Relaxed surfaces of KSc24Te27 (C2/m)

Miller indices refer to the conventional cell with roughly a = 7.2 Å, b = 12.4 Å, c = 30.9 Å, beta = 94.4°. A slab's termination, or an adsorbate's site, needn't be the most stable one. Unless it was free, the lattice is the bulk crystal's, which may come from another functional.

A (114) slab (3 K, 72 Sc and 81 Te atoms), relaxed in r2SCAN+rVV10 with the first 81 atoms held:
156
Lattice="7.203 0 0 1.198 40.9333 0 0 0 31.3081" pbc="T T F"
Te 5.972 2.387 12.006
Sc 3.6 8.902 12.197
Te 7.182 24.624 12.179
Te 3.704 34.091 12.197
Te 3.565 15.456 12.424
Sc 4.802 31.322 12.532
Sc 1.2 40.694 12.464
Sc 1.2 21.951 12.599
Te 4.785 6.234 12.662
Te 6.054 28.613 12.798
Sc 4.801 12.81 12.864
Te 2.391 38.011 12.898
Te 2.385 19.304 13.076
Te 6.004 10.169 13.312
Sc 4.802 25.901 13.303
Sc 1.2 35.37 13.322
Te 2.419 1.034 13.548
Te 3.611 23.26 13.727
Sc 7.206 7.528 13.76
Te 7.151 32.659 13.826
Te 7.222 14.104 13.962
Sc 4.803 39.32 14.026
Sc 1.2 29.949 14.093
Te 1.239 4.882 14.2
Sc 4.802 20.577 14.16
Sc 1.204 11.436 14.427
Te 2.298 27.18 14.427
Te 6.023 36.647 14.445
Te 6.035 17.951 14.618
Sc 7.204 2.259 14.661
Te 2.399 8.797 14.872
Sc 1.2 24.525 14.859
Sc 4.8 34 14.887
Sc 4.801 15.334 15.084
Te 7.219 40.555 15.15
Sc 3.604 6.181 15.341
Te 7.214 21.866 15.315
Te 3.55 31.404 15.253
Te 3.621 12.689 15.571
Sc 1.2 37.933 15.576
Te 4.786 3.53 15.737
Sc 1.202 19.219 15.732
K 4.802 28.576 15.654
Sc 4.803 10.038 15.967
Te 2.391 35.286 15.993
Te 6.054 25.748 16.055
Sc 3.605 0.885 16.224
Te 2.386 16.596 16.158
Te 6.008 7.422 16.436
Sc 4.804 23.151 16.421
Sc 1.201 32.627 16.449
Sc 1.203 13.96 16.647
Te 3.569 39.201 16.69
Sc 7.203 4.783 16.881
Te 3.581 20.505 16.863
Te 7.306 29.972 16.881
Te 7.167 11.337 17.108
Sc 4.802 36.575 17.148
Sc 1.201 27.203 17.215
Te 1.185 2.115 17.346
Sc 4.802 17.832 17.283
Sc 1.2 8.691 17.548
Te 2.454 24.493 17.482
Te 5.993 33.892 17.581
Te 5.988 15.185 17.76
Te 2.403 6.05 17.996
Sc 1.201 21.782 17.986
Sc 4.803 31.251 18.006
Te 7.219 37.848 18.232
Sc 3.606 3.408 18.444
Te 7.214 19.141 18.411
Te 3.55 28.539 18.51
Te 3.621 9.984 18.646
Sc 1.202 35.201 18.709
Sc 1.202 16.458 18.844
Sc 4.803 25.83 18.777
Te 4.842 0.763 18.884
Sc 4.806 7.316 19.111
Te 5.901 23.061 19.111
Te 2.423 32.528 19.129
Te 2.435 13.832 19.302
Te 4.911 0.638 7.972
Sc 4.014 3.236 8.207
Te 6.027 5.072 8.737
Te 3.653 36.615 8.908
Sc 4.623 39.313 8.932
Te 3.619 17.908 9.242
Sc 6.918 2.34 9.409
Te 4.796 8.935 9.534
Te 5.438 31.429 9.525
K 1.589 32.587 9.477
Te 2.346 40.729 9.697
Sc 5.029 34.228 9.774
Te 2.405 22.071 9.947
Te 6.028 12.905 10.032
Sc 5.01 15.573 10.009
Sc 3.717 6.359 10.07
Te 2.258 3.713 10.255
Sc 1.426 38.048 10.297
Sc 1.493 19.422 10.432
Te 3.645 26.083 10.516
Sc 4.547 28.813 10.48
Te 7.331 35.505 10.594
Sc 3.68 1.107 10.743
Sc 7.019 10.258 10.752
Te 7.32 16.826 10.847
Te 1.206 7.649 11.002
Sc 4.678 23.316 11.142
Te 6.086 39.366 11.312
Sc 1.079 14.125 11.422
Te 6.046 20.716 11.388
Sc 7.161 5.023 11.48
Te 2.264 30.015 11.458
Te 2.367 11.544 11.627
Sc 4.828 36.782 11.691
Sc 4.824 18.099 11.902
Sc 1.309 27.241 11.856
Sc 4.832 39.056 19.39
Te 6.08 4.714 19.493
Sc 1.098 29.906 19.451
Sc 4.775 20.371 19.616
Sc 1.245 11.195 19.828
Te 7.342 27.134 19.849
Te 3.606 36.417 19.898
Te 3.518 17.789 19.997
Sc 7.03 2.035 20.221
Sc 4.957 33.808 20.172
Te 7.201 8.575 20.332
Sc 1.363 5.988 20.554
Sc 4.718 15.121 20.564
Te 2.513 40.339 20.606
Te 2.272 21.647 20.715
Sc 5.057 28.333 20.828
Te 5.965 31.059 20.799
Sc 8.274 37.682 20.82
Te 6.167 12.532 21.043
Sc 0.975 19.105 21.01
Te 2.221 3.302 21.212
Sc 4.737 9.935 21.22
Te 7.221 35.088 21.362
Sc 3.865 0.887 21.481
Sc 4.575 22.924 21.534
Te 7.259 16.422 21.607
Sc 4.556 4.628 21.793
K 0.811 24.561 21.827
Te 4.165 25.722 21.785
Te 3.622 7.296 21.899
Sc 1.502 13.882 21.901
Te 5.95 39.016 22.135
Sc 4.986 17.841 22.375
Te 5.952 20.539 22.401
Te 2.399 11.144 22.572
Sc 7.945 40.864 22.638
Te 5.815 2.472 23.052
Sc 4.405 12.995 23.091
Te 3.496 15.589 23.343

A (025) slab (3 K, 72 Sc and 81 Te atoms), relaxed in r2SCAN+rVV10 with the first 64 atoms held:
156
Lattice="7.2021 0 0 -1.1973 43.7918 0 0 0 29.3548" pbc="T T F"
Sc -0.001 4.604 12.012
Te 4.853 21.976 12.033
Te 6.022 36.531 12.159
Te 5.968 7.248 12.293
Sc 3.602 24.716 12.342
Sc 0.001 39.223 12.431
Sc -0.002 9.903 12.562
Te 2.412 27.378 12.578
Te 1.202 41.891 12.69
Te 1.189 12.611 12.802
Sc 3.603 30.087 12.817
Sc 3.6 0.766 12.949
Sc -0.001 15.273 13.037
Te 4.835 32.742 13.086
Te 4.781 3.459 13.221
Te 5.95 18.013 13.346
Sc 0 20.736 13.42
Sc 3.602 35.386 13.368
Te 1.097 23.521 13.555
Te 2.416 8.711 13.732
Te 2.421 38.057 13.663
Sc 0 26.202 13.799
Sc 3.604 40.729 13.869
Sc 3.599 11.383 14.021
Te 6.013 28.885 14.063
Te 4.803 43.374 14.152
Te 4.82 14.078 14.25
Sc 0 31.555 14.29
Sc -0.001 2.244 14.405
Sc 3.602 16.752 14.501
Te 1.185 34.201 14.528
Te 1.235 4.917 14.658
Te 2.349 19.367 14.681
Sc 0.001 36.865 14.825
Sc -0.001 7.568 14.933
K 3.601 22.216 14.879
Te 4.853 25.065 15.078
Te 5.967 39.515 15.1
Te 6.017 10.231 15.231
Sc 3.601 27.681 15.257
Sc 0.001 42.189 15.353
Sc 0 12.877 15.469
Te 2.382 30.355 15.508
Te 2.399 1.058 15.606
Te 1.189 15.547 15.696
Sc 3.603 33.049 15.737
Sc 3.598 3.704 15.89
Sc 0 18.231 15.959
Te 4.786 35.722 16.027
Te 4.781 6.376 16.096
Te 6.105 20.912 16.203
Sc 0 23.697 16.339
Sc 3.6 9.047 16.391
Te 1.252 26.42 16.412
Te 2.421 40.974 16.537
Te 2.367 11.691 16.672
Sc 0.001 29.16 16.721
Sc 3.602 43.666 16.809
Sc 3.599 14.346 16.941
Te 6.013 31.822 16.956
Te 6 2.542 17.069
Te 4.79 17.054 17.181
Sc 0.002 34.53 17.196
Sc -0.001 5.21 17.328
Te 2.423 32.458 7.739
Te 4.866 37.522 8.109
Te 4.911 8.706 8.156
Sc 3.814 34.852 8.352
Sc 4.026 6.124 8.576
Te 2.432 13.722 8.74
Te 1.242 28.343 8.697
Te -0.069 42.612 8.67
Sc 3.418 11.032 8.942
K 0.341 17.782 8.967
Te 4.209 18.931 8.966
Sc -1.041 39.965 8.963
Sc 0.313 31.018 9.051
Te 6.032 4.326 9.257
Te 6.119 33.627 9.254
Sc 3.772 16.176 9.47
Te 2.444 24.337 9.576
Sc -0.126 36.359 9.614
Sc 6.923 7.109 9.706
Sc 3.337 21.612 9.74
Te 1.363 38.861 9.671
Te 1.14 9.678 9.809
Sc 3.482 27.157 9.999
Te 4.871 29.766 10.076
Sc 2.198 41.655 10.13
Te 4.734 0.471 10.217
Sc 0.2 12.399 10.22
Te 6.091 14.953 10.332
Sc 3.636 32.427 10.389
Sc 3.685 3.183 10.649
Te 2.267 5.817 10.654
Te 1.049 20.476 10.791
Te 2.345 35.102 10.75
Sc 3.683 8.451 10.942
Sc 3.676 37.721 10.937
Sc 0.112 23.268 10.99
Te 5.984 25.882 11.04
Te 4.873 11.165 11.326
Sc 0.051 28.592 11.323
Te 4.713 40.442 11.268
Sc 5.991 43.048 11.332
Sc 3.592 13.786 11.535
Te 1.208 1.94 11.672
Te 1.232 31.293 11.688
Te 2.349 16.51 11.843
Sc 3.57 19.219 11.932
Te 1.333 37.197 17.35
Sc 3.597 19.74 17.547
Te 1.217 7.861 17.585
Te 2.298 22.476 17.767
Sc 3.616 25.217 17.837
Sc 0.065 39.857 17.78
Te 4.852 27.922 17.921
Te 5.903 13.069 18.119
Te 6.021 42.53 18.112
Sc 1.364 1.363 18.151
Sc 3.612 30.653 18.222
Sc -0.054 15.805 18.42
Te 2.335 33.275 18.436
Te 2.258 4.048 18.654
Sc 3.709 6.533 18.659
Te 1.213 18.519 18.755
Sc -0.13 21.153 18.78
Sc 3.542 36 18.799
Te 6.135 23.955 18.964
Te 4.984 38.631 19.084
Sc 3.545 41.284 19.103
Te 4.484 9.285 19.213
Sc 3.304 11.915 19.277
Sc 4.684 3.026 19.428
Te 1.112 29.487 19.425
Sc -0.198 32.045 19.538
Te 3.693 0.26 19.597
Te 2.436 14.678 19.66
Sc 3.78 17.319 19.785
Sc 6.953 8.301 19.912
Te 6.091 34.777 19.94
Sc 3.858 22.825 20.035
Sc 0.363 37.321 19.964
Te 6.014 5.536 20.159
Te 4.773 20.104 20.267
Sc 3.432 28.266 20.293
Sc 0.035 13.467 20.546
Te 1.215 40.114 20.508
Te 1.045 10.789 20.823
Te 2.996 25.513 20.808
K -0.34 26.651 20.778
Sc 3.816 33.413 20.802
Te 4.776 30.719 21.018
Te 5.944 15.922 21.089
Sc 3.219 38.305 21.152
Te 2.323 35.73 21.592
